Relaxed structures: Rh3Al on amorphous HfO2

The learned potential PET-MAD made the oxide and the electrode by melting and quenching. DFT then relaxed the atoms toward forces of 0.1 eV/Å.

A periodic stack of oxide and electrode (Al21Hf42O84Rh63), relaxed in r2SCAN:
210
Lattice="10.5 0 0 0 10.5 0 0 0 25.9133" pbc="T T T"
O 8.698 3.054 0.138
Hf 3.735 5.681 0.208
Hf 5.253 0.083 0.356
O 6.782 9.155 0.837
O 1.084 2.178 0.909
Hf 6.734 7.006 0.96
O 0.017 7.759 1.101
O 0.49 4.684 1.498
O 8.861 0.763 1.555
O 5.337 5.687 1.554
O 3.251 4.235 1.667
O 2.953 6.837 1.737
O 1.679 9.956 1.702
O 4.408 9.414 1.79
Hf 10.155 9.647 1.93
O 5.761 1.135 2.054
O 8.411 6.502 2.137
Hf 1.729 3.293 2.537
Hf 10.375 6.256 2.507
O 6.325 7.593 2.887
Hf 2.879 8.681 2.874
Hf 6.46 9.593 2.936
O 8.599 8.941 3.13
Hf 4.058 5.482 3.205
Hf 8.79 1.919 3.343
O 0.998 7.641 3.545
O 10.295 0.277 3.648
Hf 4.699 1.781 3.635
O 0.019 3.032 3.588
O 2.674 1.827 3.662
O 5.143 3.784 3.687
O 2.238 4.808 4.025
O 7.446 0.614 4.098
O 7.794 3.438 4.147
O 9.453 5.588 4.201
Hf 7.915 7.09 4.17
O 3.984 7.308 4.166
O 4.898 10.325 4.187
O 2.14 9.642 4.622
O 6.937 8.827 5.024
Hf 1.082 1.098 5.051
O 6.443 6.071 5.198
Hf 8.835 9.963 5.216
O 9.515 1.728 5.378
O 9.435 7.997 5.398
Hf 9.68 3.935 5.463
Hf 6.264 3.99 5.492
O 5.456 1.999 5.579
Hf 0.995 8.182 5.554
O 4.294 4.957 5.844
O 1.26 2.994 5.939
Hf 5.891 10.431 6.012
Hf 4.7 7.047 6.101
O 0.218 10.049 6.147
Hf 2.196 4.836 6.193
O 2.526 6.992 6.331
O 0.276 5.44 6.402
O 8.017 4.077 6.559
O 4.686 8.966 6.637
O 7.773 0.014 6.805
Rh 4.707 1.618 7.775
Rh 2.085 2.43 7.862
Rh 4.237 4.286 7.915
Rh 0.698 0.101 8.022
Rh 1.79 8.092 8.267
Rh 8.178 4.623 8.501
Rh 0.089 5.665 8.504
Rh 6.754 7.13 8.546
Rh 5.308 9.176 8.62
Rh 7.257 0.471 8.674
Rh 3.038 10.383 8.809
Rh 4.075 6.827 8.994
Rh 6.519 2.704 9.255
Rh 10.229 3.103 9.341
Al 2.025 4.49 9.359
Al 9.938 7.847 9.5
Rh 5.964 5.101 9.735
Rh 9.543 0.559 9.772
Rh 3.798 2.853 10.003
Rh 7.687 9.004 10.248
Rh 5.075 0.664 10.256
Rh 1.576 1.423 10.259
Rh 1.041 9.376 10.426
Rh 8.235 6.356 10.514
Rh 1.838 6.794 10.483
Rh 8.148 3.71 10.947
Al 5.738 7.417 10.898
Rh 3.693 8.941 10.874
Rh 3.799 5.243 11.144
Rh 0.021 4.962 11.212
Rh 7.559 1.032 11.396
Rh 10.105 2.064 11.849
Rh 5.734 2.904 11.801
Rh 1.916 3.458 11.84
Al 9.415 9.865 12.05
Rh 10.193 7.418 12.194
Rh 5.842 9.652 12.19
Rh 6.346 5.329 12.338
Rh 3.583 1.461 12.353
Al 1.981 8.252 12.559
Rh 1.278 0.191 12.739
Rh 7.611 7.784 12.815
Al 8.701 5.473 12.953
Rh 1.992 5.772 13.143
Rh 4.442 7.208 13.099
Al 3.878 4.063 13.262
Rh 8.169 2.848 13.408
Rh 3.647 9.75 13.645
Al 5.664 1.225 13.719
Rh 10.497 3.955 13.811
Al 1.738 2.241 14.04
Rh 7.827 10.251 13.975
Rh 5.986 3.716 14.407
Rh 10.339 9.133 14.396
Al 5.844 8.795 14.488
Rh 9.969 1.305 14.556
Al 6.379 6.255 14.652
Rh 10.389 6.506 14.692
Rh 2.226 7.788 14.956
Rh 3.766 2.546 15.285
Rh 3.995 5.52 15.317
Rh 1.885 0.043 15.427
Rh 8.399 4.951 15.379
Rh 7.377 1.871 15.62
Al 1.63 4.881 15.584
Rh 8.269 7.846 15.555
Rh 4.87 0.122 15.969
Al 7.249 9.898 16.505
Rh 1.116 2.658 16.594
Al 9.262 3.068 16.614
Rh 5.674 7.681 16.641
Al 10.249 0.21 16.744
Al 0.265 7.962 16.699
Rh 6.176 4.754 16.803
Al 3.484 8.787 16.803
Al 5.563 2.313 17.181
Al 2.903 1.171 17.321
Rh 10.263 5.479 17.348
Rh 2.367 6.572 17.331
Rh 3.45 3.735 17.6
Al 7.801 6.506 17.634
Rh 8.33 0.99 17.907
Al 4.614 5.997 18.126
Rh 1.554 9.672 18.107
O 5.819 1.768 18.894
O 0.205 5.208 19.507
O 7.703 6.782 19.469
O 8.342 10.124 19.511
Hf 1.145 3.432 19.603
O 5.581 9 19.665
O 4.969 6.401 19.823
Hf 4.238 2.631 19.855
O 3.014 4.334 19.866
Hf 10.191 0.043 19.966
Hf 6.503 0.181 19.985
O 10.221 2.062 20.219
O 2.467 1.831 20.371
O 1.613 9.766 20.402
Hf 9.291 6.103 20.559
O 9.929 8.305 20.747
Hf 6.3 7.633 20.838
O 5.389 3.937 20.891
O 4.764 0.827 21.22
O 8.657 4.249 21.237
O 7.273 1.498 21.396
Hf 4.036 5.497 21.369
O 2.26 6.309 21.637
Hf 1.311 8.06 21.553
Hf 2.919 0.348 21.693
O 0.978 3.595 21.799
Hf 6.989 3.407 21.892
O 6.97 9.451 21.857
O 9.857 0.292 21.997
O 7.975 7.023 22.138
O 10.408 6.282 22.323
O 3.08 8.92 22.283
Hf 9.943 2.372 22.384
O 4.994 7.035 22.383
Hf 8.948 8.915 22.689
O 3.401 4.253 22.828
Hf 6.55 0.611 23.219
Hf 1.41 5.068 23.188
O 0.531 8.752 23.198
O 2.552 1.232 23.443
O 5.542 2.469 23.361
O 7.051 4.723 23.388
O 8.095 2.317 23.529
O 9.947 4.088 23.697
Hf 8.768 5.901 23.829
Hf 4.004 8.171 23.984
O 8.16 10.218 24.03
O 5.147 9.896 24.214
Hf 3.723 2.816 24.251
O 9.09 7.799 24.418
O 0.092 1.744 24.473
O 2.56 6.667 24.474
O 2.079 3.944 24.913
O 0.186 5.87 24.965
Hf 6.899 3.603 25.053
Hf 0.654 7.891 25.11
O 2.431 9.173 25.069
Hf 8.837 1.024 25.443
O 6.697 1.358 25.39
O 4.925 4.043 25.389
O 5.056 7.153 25.402
Hf 1.709 0.546 25.564
O 7.651 5.547 25.586
Hf 0.128 3.697 25.661
O 10.354 10.002 25.747
O 3.632 1.315 25.806

A periodic stack of oxide and electrode (Al21Hf42O84Rh63), relaxed in r2SCAN:
210
Lattice="10.5 0 0 0 10.5 0 0 0 25.689" pbc="T T T"
Hf 2.936 0.171 0.019
O 6.731 8.907 0.119
O 0.972 0.946 0.185
Hf 5.428 3.063 0.304
Hf 7.84 0.09 0.403
O 9.338 8.078 0.364
O 4.561 1.296 0.702
O 7.291 2 0.739
O 1.126 5.701 0.897
Hf 2.536 7.414 1.005
O 3.879 9.087 1.075
O 3.82 3.568 1.528
O 4.348 6.758 1.741
O 9.467 10.434 1.727
O 7.007 6.922 1.818
Hf 5.611 8.483 1.846
O 9.737 3.05 2.015
O 6.199 4.093 1.969
O 2.437 0.686 2.077
Hf 0.469 1.353 2.127
O 1.294 8.438 2.127
O 6.87 10.108 2.216
Hf 9.875 8.405 2.348
O 9.521 6.286 2.531
Hf 0.396 4.756 2.556
Hf 7.637 2.816 2.695
Hf 4.356 5.053 2.76
Hf 3.818 1.915 2.879
O 2.334 5.745 3.116
O 1.559 2.964 3.224
O 5.816 1.708 3.379
Hf 7.683 6.322 3.64
O 8.392 8.272 3.839
O 8.235 4.367 3.871
O 0.361 0.528 3.999
O 5.637 8.686 3.958
Hf 6.76 0.026 4.227
O 8.229 1.529 4.168
O 3.886 3.646 4.248
O 5.729 5.663 4.154
O 0.368 8.193 4.361
O 3.307 0.822 4.551
O 0.383 5.08 4.627
O 3.02 8.177 4.595
Hf 1.706 6.638 4.925
Hf 1.801 9.889 4.872
Hf 1.785 3.421 5.232
O 10.238 2.918 5.456
O 8.469 6.405 5.624
Hf 9.603 1.023 5.693
O 8.188 9.989 5.663
Hf 9.354 8.304 5.784
Hf 4.634 8.59 5.768
O 5.47 0.013 5.872
Hf 8.88 4.376 5.929
Hf 4.994 4.777 5.91
O 2.768 5.176 5.93
O 6.886 4.119 6.245
O 0.245 9.899 6.266
O 1.883 1.75 6.388
O 5.001 6.761 6.446
O 3.007 9.686 6.551
Hf 3.889 1.123 6.709
O 4.347 3.04 6.701
O 0.773 7.221 6.66
Rh 8.424 6.492 7.846
Rh 2.204 5.953 7.986
Rh 9.049 1.866 8.236
Rh 9.896 9.827 8.233
Rh 7.401 3.842 8.288
Rh 10.256 4.425 8.267
Rh 7.312 8.98 8.292
Al 0.146 7.28 8.373
Rh 4.697 7.42 8.439
Rh 1.266 1.502 8.472
Rh 6.442 1.321 8.643
Rh 2.898 9.69 8.625
Rh 4.668 3.316 8.779
Rh 2.046 3.724 9.378
Al 6.777 6.992 9.634
Al 5.287 9.594 9.59
Al 3.478 1.338 9.775
Rh 8.295 0.14 10.009
Rh 3.7 5.535 10.016
Al 2.618 7.721 10.095
Al 10.174 2.989 10.231
Rh 8.68 5.222 10.171
Rh 9.111 8.096 10.168
Al 0.814 10.016 10.194
Rh 0.953 5.876 10.284
Rh 6.103 4.625 10.573
Rh 7.763 2.608 10.665
Rh 5.539 1.1 11.115
Rh 1.488 1.712 11.244
Rh 3.838 3.373 11.342
Rh 4.905 7.662 11.262
Rh 3.193 9.859 11.351
Rh 7.14 9.19 11.765
Rh 7.292 6.588 12.017
Rh 0.902 8.102 11.951
Rh 9.722 10.384 12.153
Rh 10.016 5.663 12.349
Rh 2.569 5.958 12.457
Rh 9.729 2.632 12.654
Al 1.412 3.855 12.714
Al 7.939 4.303 12.7
Al 5.022 5.502 12.693
Rh 7.514 1.001 12.927
Rh 5.894 3.012 12.926
Al 1.541 0.083 13.039
Al 9.105 8.122 13.025
Al 5.151 9.98 12.991
Rh 3.563 1.496 13.062
Rh 5.725 7.758 13.832
Al 2.433 7.903 13.887
Rh 3.693 3.808 14.082
Rh 8.076 6.267 14.457
Al 9.586 1.041 14.573
Rh 1.324 2.21 14.631
Rh 0.197 6.782 14.559
Rh 0.371 9.369 14.644
Rh 9.897 4.32 14.73
Rh 5.625 1.1 14.823
Rh 7.71 2.814 14.799
Rh 7.643 9.432 14.773
Rh 3.313 9.925 14.819
Rh 5.945 4.78 15.032
Rh 1.831 5.005 15.199
Rh 3.971 6.601 15.288
Al 5.329 9.22 16.032
Rh 3.647 1.777 16.246
Rh 9.203 7.929 16.297
Al 1.536 0.404 16.43
Al 7.527 0.967 16.366
Rh 6.55 7.021 16.386
Rh 1.763 7.892 16.437
Rh 9.624 2.603 16.73
Rh 3.885 4.344 16.673
Rh 7.984 4.76 16.69
Rh 9.665 10.371 16.761
Rh 10.423 5.724 16.949
Rh 6.109 2.853 17.077
Rh 1.555 3.274 17.16
Rh 7.308 9.366 17.506
Rh 3.473 9.808 17.517
Rh 4.113 7.238 17.685
Al 5.739 5.226 18.007
Al 2.171 5.64 18.033
Al 8.231 6.91 18.161
O 9.416 2.311 18.812
Hf 3.681 1.7 18.956
O 5.676 2.235 19.075
O 1.869 2.483 19.12
Hf 8.926 4.357 19.173
Hf 7.65 1.385 19.415
O 7.485 9.826 19.468
O 4.014 10.358 19.585
O 5.306 4.986 19.748
O 4.83 7.741 19.729
O 7.987 6.26 19.791
O 0.809 0.019 19.947
O 2.271 5.58 19.864
Hf 5.707 9.474 20.229
Hf 0.358 1.928 20.304
O 7.596 3.382 20.272
O 0.013 4.152 20.343
O 10.155 7.293 20.55
Hf 3.965 6.301 20.727
Hf 5.672 3.338 20.972
O 6.389 0.937 21.134
O 9.01 1.164 21.062
O 3.869 2.329 21.112
Hf 0.584 9.017 21.123
Hf 0.756 5.765 21.312
O 2.172 7.652 21.422
Hf 8.259 7.163 21.7
O 6.533 8.566 21.86
O 4.343 4.609 22.022
O 1.159 2.173 22.141
O 9.306 8.959 22.155
O 9.351 5.481 22.273
O 6.814 5.663 22.512
O 4.371 7.15 22.649
Hf 7.761 1.205 22.677
O 1.841 4.829 22.741
O 6.684 2.942 22.795
Hf 2.948 3.031 22.816
O 1.118 9.676 22.975
O 9.129 2.554 23.49
Hf 8.17 4.34 23.473
O 0.591 7.072 23.455
Hf 2.615 8.057 23.466
Hf 5.129 5.483 23.738
O 8.132 7.699 23.846
Hf 5.917 8.774 23.829
Hf 0.47 1.59 24.029
O 6.774 0.141 24.07
O 2.691 1.419 24.056
Hf 10.021 8.731 24.135
O 4.041 9.439 24.051
O 4.28 3.705 24.416
O 9.338 0.158 24.475
Hf 0.875 5.341 24.63
O 0.931 3.396 24.682
O 2.849 6.452 24.786
O 5.776 7.006 24.876
O 6.725 4.675 24.986
O 9.248 5.356 24.969
O 1.73 8.79 25.253
Hf 7.747 6.7 25.597

A periodic stack of oxide and electrode (Al21Hf42O84Rh63), relaxed in r2SCAN:
210
Lattice="10.5 0 0 0 10.5 0 0 0 25.2582" pbc="T T T"
O 5.641 1.067 0.226
O 0.95 1.005 0.322
Hf 2.685 10.438 0.367
Hf 0.509 4.946 0.467
O 6.56 5.183 0.681
Hf 6.151 9.603 0.691
O 9.125 5.857 0.755
O 7.613 2.566 1.24
O 6.942 7.775 1.229
O 1.379 6.7 1.297
Hf 9.754 1.513 1.439
O 4.569 3.302 1.52
O 9.935 3.569 1.498
O 4 6.556 1.58
O 3.517 1.019 1.913
O 2.007 4.383 1.916
Hf 8.155 4.497 2.017
O 9.783 10.015 2.049
Hf 0.426 8.325 2.144
O 2.165 9.383 2.084
Hf 5.859 1.845 2.282
O 6.953 0.132 2.35
O 4.921 9.116 2.428
O 0.965 1.741 2.649
Hf 5.624 7.26 2.703
Hf 2.805 2.775 2.786
Hf 2.567 6.016 3.211
O 9.292 7.909 3.304
O 6.791 5.662 3.366
O 9.056 1.474 3.526
O 6.864 3.169 3.558
O 9.338 5.115 3.629
Hf 8.307 9.797 3.649
Hf 3.58 10.067 3.571
O 1.389 7.574 3.775
O 4.725 1.251 3.98
O 3.97 4.13 4.011
O 6.979 8.249 4.064
O 4.213 6.86 4.197
Hf 0.505 1.139 4.49
Hf 8.242 6.668 4.573
O 2.138 2.385 4.663
O 1.617 5.021 4.73
O 1.904 10.114 4.759
Hf 5.794 4.57 4.963
O 9.899 9.909 4.97
Hf 8.026 2.366 5.146
O 7.246 0.502 5.222
O 4.616 9.451 5.29
O 10.048 2.561 5.632
O 8.137 4.491 5.659
Hf 10.302 4.696 5.654
O 9.994 6.772 5.734
Hf 0.781 8.499 5.679
O 6.43 6.402 5.84
Hf 5.364 0.765 6.041
O 6.103 2.822 5.976
Hf 2.892 3.757 5.985
Hf 4.527 7.588 6.218
O 2.583 7.798 6.265
O 4.305 5.165 6.361
O 3.709 1.986 6.614
O 1.264 4.152 7.092
Al 7.05 6.149 7.532
Rh 2.544 9.669 7.59
Rh 9.171 7.265 7.682
Rh 9.556 1.738 7.76
Rh 8.526 4.232 7.779
Rh 0 9.57 8.181
Al 3.612 1.376 8.34
Al 8.025 9.465 8.337
Rh 5.608 2.882 8.371
Rh 4.842 5.511 8.471
Rh 5.574 10.234 8.476
Al 0.789 3.45 8.687
Rh 1.042 7.19 8.949
Rh 3.8 7.957 8.964
Rh 1.325 0.991 9.099
Al 7.359 1.55 9.127
Rh 6.426 7.811 9.087
Al 2.771 5.613 9.742
Al 9.581 5.793 9.687
Rh 7.178 5.113 9.923
Rh 9.143 3.225 10.014
Al 1.905 9.21 9.982
Rh 9.359 0.478 10.062
Rh 2.895 3.048 10.061
Rh 9.331 8.238 10.266
Al 5.187 3.919 10.549
Rh 5.151 1.351 10.597
Rh 4.929 6.63 10.829
Rh 0.832 4.652 10.958
Al 4.671 9.252 10.965
Rh 7.15 9.935 11.046
Rh 2.781 0.618 11.319
Rh 0.569 2.023 11.37
Al 7.58 6.965 11.459
Rh 1.936 7.187 11.56
Rh 7.456 2.094 11.676
Rh 0.483 9.686 11.86
Rh 8.609 4.488 12.147
Rh 3.309 4.782 12.118
Rh 5.97 5.268 12.641
Rh 10.054 6.587 12.56
Rh 4.942 2.845 12.812
Rh 6.076 8.322 12.912
Rh 8.774 8.813 12.852
Rh 2.874 9.122 13.032
Rh 4.754 0.381 13.118
Al 9.518 1.937 13.298
Rh 1.502 3.383 13.275
Rh 4.011 6.896 13.262
Rh 7.345 0.321 13.6
Rh 1.394 0.798 13.644
Al 7.224 3.438 13.846
Al 1.6 5.886 13.809
Rh 7.846 6.231 14.135
Al 0.776 8.709 14.153
Rh 9.966 4.558 14.374
Rh 4.258 4.681 14.659
Rh 3.23 2.21 14.768
Rh 9.618 10.425 14.864
Rh 5.791 1.862 15.106
Al 5.264 9.561 15.141
Rh 7.626 8.588 15.172
Rh 5.469 6.978 15.385
Rh 9.973 7.077 15.393
Rh 2.732 7.412 15.437
Rh 2.883 10.222 15.513
Rh 0.512 2.317 15.633
Rh 8.511 2.445 15.705
Rh 1.913 4.497 15.863
Rh 6.553 4.522 15.936
Rh 7.385 0.254 16.587
Rh 9.621 4.671 16.847
Al 7.766 6.491 16.826
Rh 0.977 8.971 16.774
Rh 4.361 3.186 16.921
Al 1.132 6.48 17.15
Rh 4.751 0.457 17.239
Al 9.915 0.605 17.196
Rh 2.369 1.649 17.215
Rh 4.1 5.821 17.2
Rh 8.919 8.741 17.344
Al 6.657 2.489 17.428
Rh 6.087 8.638 17.417
Al 3.535 8.553 17.473
O 0.636 0.028 18.485
O 7.297 6.478 18.604
O 9.934 4.55 19.03
O 3.375 4.804 18.968
O 1.242 6.546 18.976
O 1.487 2.742 19.099
O 6.845 2.938 19.146
O 3.201 8.485 19.318
Hf 8.063 4.781 19.451
Hf 0.903 8.528 19.529
O 9.403 8.623 19.464
Hf 4.626 3.304 19.717
Hf 1.389 4.631 19.788
Hf 4.726 10.034 19.791
Hf 4.058 6.546 19.863
Hf 7.548 8.13 19.917
O 6.673 10.448 20.005
O 3.831 1.335 20.124
Hf 0.827 1.24 20.173
O 9.41 1.366 20.404
O 5.593 5.099 20.481
O 5.38 7.945 20.66
Hf 7.488 1.629 20.8
O 8.341 6.3 20.912
O 1.653 9.949 20.903
O 3.183 3.591 21.211
O 8.058 3.668 21.226
O 2.797 6.041 21.261
O 5.621 2.606 21.526
O 0.546 4.738 21.643
O 0.451 7.79 21.591
O 7.457 8.749 21.849
O 1.516 1.983 21.946
O 4.664 10.236 22.028
Hf 3.699 1.691 22.212
Hf 6.65 4.614 22.26
Hf 9.856 6.232 22.456
Hf 5.281 8.397 22.648
O 7.606 0.94 22.712
Hf 2.334 4.642 22.842
Hf 1.527 9.058 22.754
O 3.287 7.992 23.097
O 10.354 10.29 23.094
O 5.925 6.302 23.319
O 8.329 5.248 23.417
Hf 8.459 9.566 23.356
O 2.544 0.448 23.603
Hf 0.604 1.675 23.737
O 3.726 3.144 23.687
O 9.114 7.699 23.849
O 6.312 3.479 23.933
O 0.932 6.086 23.907
O 6.607 8.651 24.16
O 1.122 3.597 24.291
O 3.433 5.545 24.399
Hf 7.341 1.828 24.531
O 9.338 2.096 24.587
Hf 7.525 6.651 24.753
O 1.502 8.811 24.897
Hf 4.858 4.3 25.112
Hf 2.939 7.349 25.16
O 4.202 9.036 25.247
O 8.005 10.428 25.173

A periodic stack of oxide and electrode (Al21Hf42O84Rh63), relaxed in r2SCAN:
210
Lattice="10.5 0 0 0 10.5 0 0 0 26.096" pbc="T T T"
Hf 1.313 10.1 0
O 9.799 0.181 0.079
O 4.984 0.576 0.07
Hf 3.316 2.019 0.097
Hf 3.133 7.237 0.174
Hf 7.324 7.376 0.416
O 1.331 1.555 0.571
O 9.022 6.043 0.772
O 7.389 10.407 0.787
O 9.011 2.878 0.922
O 4.191 5.696 0.922
O 3.055 9.126 0.932
O 1.375 6.545 1.231
Hf 6.964 1.884 1.299
O 4.978 2.988 1.256
O 6.677 5.431 1.36
O 5.506 7.933 1.44
Hf 4.847 9.873 1.672
Hf 9.21 9.721 1.9
O 3.247 1.064 2.035
Hf 8.582 4.573 2.027
O 0.788 9.791 2.049
O 2.556 3.865 2.308
O 8.007 8.081 2.301
O 8.594 0.838 2.815
O 5.735 0.916 2.8
O 7.278 3.195 2.785
Hf 5.333 6.061 2.795
Hf 1.73 5.598 3.009
Hf 3.993 2.806 3.079
O 10.353 4.51 3.094
O 3.425 6.659 3.372
Hf 2.07 0.138 3.497
O 4.061 9.542 3.575
O 7.636 5.633 3.742
O 5.142 4.298 3.918
O 9.503 9.118 4.05
O 0.761 1.437 4.176
O 5.691 7.372 4.337
Hf 7.711 7.777 4.262
O 3.579 1.469 4.57
Hf 0.251 3.29 4.639
O 1.012 6.743 4.675
O 7.035 9.699 4.73
Hf 8.485 0.658 4.774
Hf 6.995 3.723 4.785
O 2.053 4.289 4.805
Hf 5.253 0.306 4.866
O 8.851 2.719 4.945
Hf 3.775 8.007 5.043
O 1.938 9.213 4.999
O 6.576 1.759 5.315
Hf 0.155 8.428 5.643
O 8.843 7.315 5.872
O 10.346 4.575 6.23
O 4.659 9.409 6.208
O 9.727 10.44 6.229
O 7.255 4.776 6.416
Hf 1.801 5.545 6.375
O 3.454 6.677 6.488
Hf 8.852 5.64 7.045
O 0.694 7.137 7.269
Al 9.618 0.307 7.957
Rh 5.114 9.042 8.347
Rh 1.816 4.118 8.611
Rh 3.895 6.807 8.674
Rh 7.841 9.004 8.665
Rh 2.15 10.293 8.749
Rh 0.071 8.7 8.864
Al 0.929 6.399 9.033
Rh 4.36 4.239 9.149
Rh 9.844 4.156 9.168
Al 6.388 6.908 9.167
Rh 8.173 1.855 9.38
Rh 0.407 1.669 9.527
Rh 7.122 4.419 9.487
Rh 8.88 6.629 9.488
Rh 3.071 2.077 9.779
Rh 5.709 2.285 9.868
Al 4.018 10.333 10.266
Rh 6.489 10.367 10.267
Rh 2.328 8.155 10.46
Rh 9.334 10.238 10.523
Rh 2.649 5.542 10.703
Rh 5.057 8.165 10.911
Rh 5.319 5.591 11.123
Al 1.301 10.292 11.106
Rh 1.264 3.399 11.22
Al 10.264 7.983 11.174
Rh 8.944 3.313 11.385
Rh 0.047 5.612 11.416
Rh 7.748 8.255 11.357
Al 3.934 3.574 11.665
Rh 7.851 5.646 11.681
Rh 7.734 1.071 12.188
Rh 5.096 1.293 12.211
Rh 6.49 3.433 12.203
Rh 10.405 1.449 12.395
Rh 2.521 1.601 12.512
Rh 3.362 9.534 12.618
Rh 3.65 6.997 12.756
Rh 6.122 9.56 12.916
Al 9.288 9.68 13.019
Rh 1.216 7.856 13.135
Rh 2.066 4.957 13.248
Rh 6.324 7.057 13.22
Rh 9.07 7.035 13.429
Al 10.185 4.361 13.48
Rh 4.856 4.92 13.761
Rh 8.54 2.655 14.025
Rh 1.199 10.331 13.986
Al 7.416 4.889 14.185
Al 3.439 3.103 14.334
Al 4.354 0.401 14.429
Rh 1.1 2.479 14.635
Rh 7.65 0.215 14.67
Rh 5.861 2.407 14.739
Rh 4.539 8.459 14.859
Rh 0.518 6.197 15.101
Rh 3.128 6.14 15.316
Rh 9.824 8.779 15.254
Al 9.89 0.871 15.467
Al 7.196 8.465 15.48
Rh 1.961 8.404 15.732
Rh 5.813 6.396 15.774
Rh 9.686 3.99 15.942
Rh 8.602 6.366 15.948
Rh 3.505 1.735 16.284
Al 7.754 1.893 16.545
Al 1.745 4.007 16.545
Rh 5.818 0.098 16.581
Rh 6.983 4.147 16.573
Rh 4.394 4.265 16.582
Rh 1.417 0.423 16.789
Al 3.576 9.819 17.014
Rh 8.478 10.133 17.302
Rh 4.048 7.489 17.465
Al 0.229 8.655 17.548
Rh 0.424 5.894 17.653
Rh 9.974 2.182 17.767
Al 5.324 2.277 17.858
Rh 8.36 7.397 18.137
Al 8.732 4.687 18.186
Rh 6 5.964 18.224
Al 6.178 8.766 18.263
Rh 2.595 2.734 18.533
O 0.59 9.041 19.253
Hf 1.186 0.496 19.512
O 3.488 7.91 19.501
O 5.876 2.013 19.575
Hf 7.99 1.884 19.721
O 8.1 3.967 19.716
O 1.549 5.707 19.667
O 10.312 2.107 19.941
Hf 3.759 5.973 20.031
O 5.928 9.163 20.03
Hf 0.094 7.145 20.085
O 3.298 3.9 20.194
O 3.122 0.288 20.326
O 5.742 5.631 20.349
O 8.518 7.538 20.331
O 8.506 0.033 20.484
Hf 1.175 3.82 20.726
Hf 4.33 2.207 21.012
Hf 7.663 5.599 20.972
O 9.86 5.395 21.064
Hf 4.066 9.07 21.06
Hf 7.503 8.975 21.398
O 0.761 0.281 21.523
O 0.964 7.866 21.615
O 7.875 2.048 21.765
O 3.808 6.987 21.913
O 2.555 2.631 22.174
Hf 9.583 1.056 22.333
O 5.419 3.196 22.263
O 7.194 7.07 22.331
O 10.493 3.021 22.377
O 1.673 5.131 22.389
O 4.336 0.745 22.531
O 5.607 8.998 22.533
O 7.925 4.52 22.787
O 2.823 9.247 22.767
Hf 2.193 0.683 22.88
O 8.645 9.753 22.97
Hf 9.905 4.822 23.082
Hf 1.953 7.357 23.175
Hf 6.931 2.677 23.488
Hf 5.637 7.085 23.609
Hf 2.94 4.204 23.742
O 10.375 6.709 23.682
O 4.637 5.364 24.022
O 0.564 0.744 24.07
O 6.548 0.73 24.068
O 8.816 1.76 24.221
Hf 4.879 10.113 24.216
O 4.121 8.049 24.668
O 4.357 3.091 24.83
O 2.219 5.936 24.824
O 2.952 0.393 24.871
O 6.599 8.705 24.93
Hf 8.18 10.126 24.916
O 1.874 3.1 24.959
O 10.179 4.477 25.06
O 6.714 6.118 25.05
O 1.368 8.259 25.149
Hf 10.374 2.407 25.517
O 6.883 3.126 25.556
Hf 0.049 6.555 25.666
Hf 5.496 4.582 25.824
O 9.071 8.324 25.896
